Relaxed structures: Cmc21 ZrGeTe4(010) on Fd-3m Ge(110)

1 cell of ZrGeTe4(010) on 2 of Ge(110), with [100] along [1-10]; the film is strained by +2.0% and +0.1% in the plane and −0.8% along its normal. The learned potential PET-MAD placed the film on the substrate, for up to three pairs of terminations. DFT then relaxed up to 6 Å on each side of the interface, with the rest of the substrate held and the rest of the film rigid, and the same atoms of each slab alone.

The interface (50 Ge, 4 H, 24 Te and 6 Zr atoms), relaxed in r2SCAN+rVV10:
84
Lattice="4.0008 0 0 0 11.316 0 0 0 60.48" pbc="T T F"
H 2.002 5.136 7.149
H 2.002 10.794 7.149
H 0.011 1.942 7.153
H 0.011 7.6 7.153
Ge 0.004 2.852 8.394
Ge 2.004 4.229 8.394
Ge 0.004 8.509 8.394
Ge 2.004 9.887 8.394
Ge 2.004 0.001 10.366
Ge 0.004 1.418 10.365
Ge 2.004 5.659 10.366
Ge 0.004 7.076 10.365
Ge 0.002 2.829 12.368
Ge 2.003 4.246 12.368
Ge 0.002 8.487 12.368
Ge 2.003 9.904 12.368
Ge 2 0 14.369
Ge 0 1.414 14.369
Ge 2 5.658 14.369
Ge 0 7.073 14.369
Ge 0 2.829 16.369
Ge 2 4.244 16.369
Ge 0 8.487 16.369
Ge 2 9.902 16.369
Ge 2 0 18.369
Ge 0 1.414 18.369
Ge 2 5.658 18.369
Ge 0 7.073 18.369
Ge 0 2.829 20.37
Ge 2 4.244 20.37
Ge 0 8.487 20.37
Ge 2 9.902 20.37
Ge 2 0 22.37
Ge 0 1.414 22.37
Ge 2 5.658 22.37
Ge 0 7.073 22.37
Ge 3.985 2.909 24.301
Ge 2.019 9.843 24.344
Ge 1.979 4.311 24.398
Ge 0.011 8.417 24.459
Ge 2.047 0.126 26.176
Ge 0.058 1.523 26.281
Ge 3.941 6.93 26.495
Ge 1.961 5.473 26.583
Ge 1.745 10.017 28.107
Ge 0.218 2.921 28.287
Ge 3.807 8.595 28.396
Ge 2.186 4.334 28.869
Te 0.533 0.493 29.782
Te 0.406 8.506 31.09
Te 2.574 2.509 31.657
Zr 2.512 10.717 31.8
Te 2.51 5.844 33.15
Ge 0.553 2.833 33.401
Te 0.519 0.142 33.899
Ge 2.509 8.446 33.879
Zr 0.516 5.038 35.187
Te 0.512 8.085 35.691
Te 2.51 2.974 36.036
Te 2.512 5.38 37.343
Te 2.509 11.039 37.929
Te 2.51 8.63 39.234
Te 0.511 2.435 39.586
Zr 0.509 10.699 40.108
Te 0.51 5.891 41.194
Ge 2.509 2.821 41.339
Ge 0.511 8.475 41.998
Te 2.509 0.236 42.141
Zr 2.513 5.038 43.227
Te 2.512 8.085 43.752
Te 0.51 2.974 44.097
Te 0.511 5.38 45.405
Te 0.508 11.039 45.99
Te 0.509 8.63 47.295
Te 2.511 2.435 47.647
Zr 2.51 10.699 48.169
Te 2.514 5.917 49.221
Ge 0.509 2.838 49.382
Ge 2.508 8.498 50.042
Te 0.507 0.264 50.193
Zr 0.515 5.027 51.246
Te 0.509 8.106 51.787
Te 2.513 2.978 52.156
Te 2.518 5.433 53.366

The strained slab of Cmc21 ZrGeTe4(010) alone (6 Ge, 24 Te and 6 Zr atoms), relaxed in r2SCAN+rVV10:
36
Lattice="4.0008 0 0 0 11.316 0 0 0 38.4" pbc="T T F"
Te 0.513 11.104 7.463
Te 0.513 8.666 8.684
Te 2.512 2.456 9.046
Zr 2.513 10.712 9.612
Te 2.512 5.929 10.661
Ge 0.512 2.87 10.799
Ge 2.513 8.517 11.47
Te 0.513 0.287 11.632
Zr 0.511 5.057 12.687
Te 0.512 8.108 13.214
Te 2.51 2.996 13.56
Te 2.512 5.403 14.867
Te 2.509 11.061 15.453
Te 2.51 8.652 16.758
Te 0.511 2.457 17.11
Zr 0.509 10.722 17.632
Te 0.51 5.914 18.718
Ge 2.509 2.844 18.862
Ge 0.511 8.497 19.522
Te 2.51 0.258 19.665
Zr 2.513 5.061 20.751
Te 2.513 8.108 21.276
Te 0.51 2.996 21.621
Te 0.512 5.403 22.929
Te 0.508 11.061 23.514
Te 0.509 8.652 24.819
Te 2.511 2.457 25.171
Zr 2.51 10.722 25.693
Te 2.515 5.939 26.745
Ge 0.509 2.861 26.906
Ge 2.508 8.52 27.566
Te 0.507 0.286 27.717
Zr 0.515 5.05 28.77
Te 0.509 8.129 29.311
Te 2.513 3.001 29.68
Te 2.518 5.455 30.89
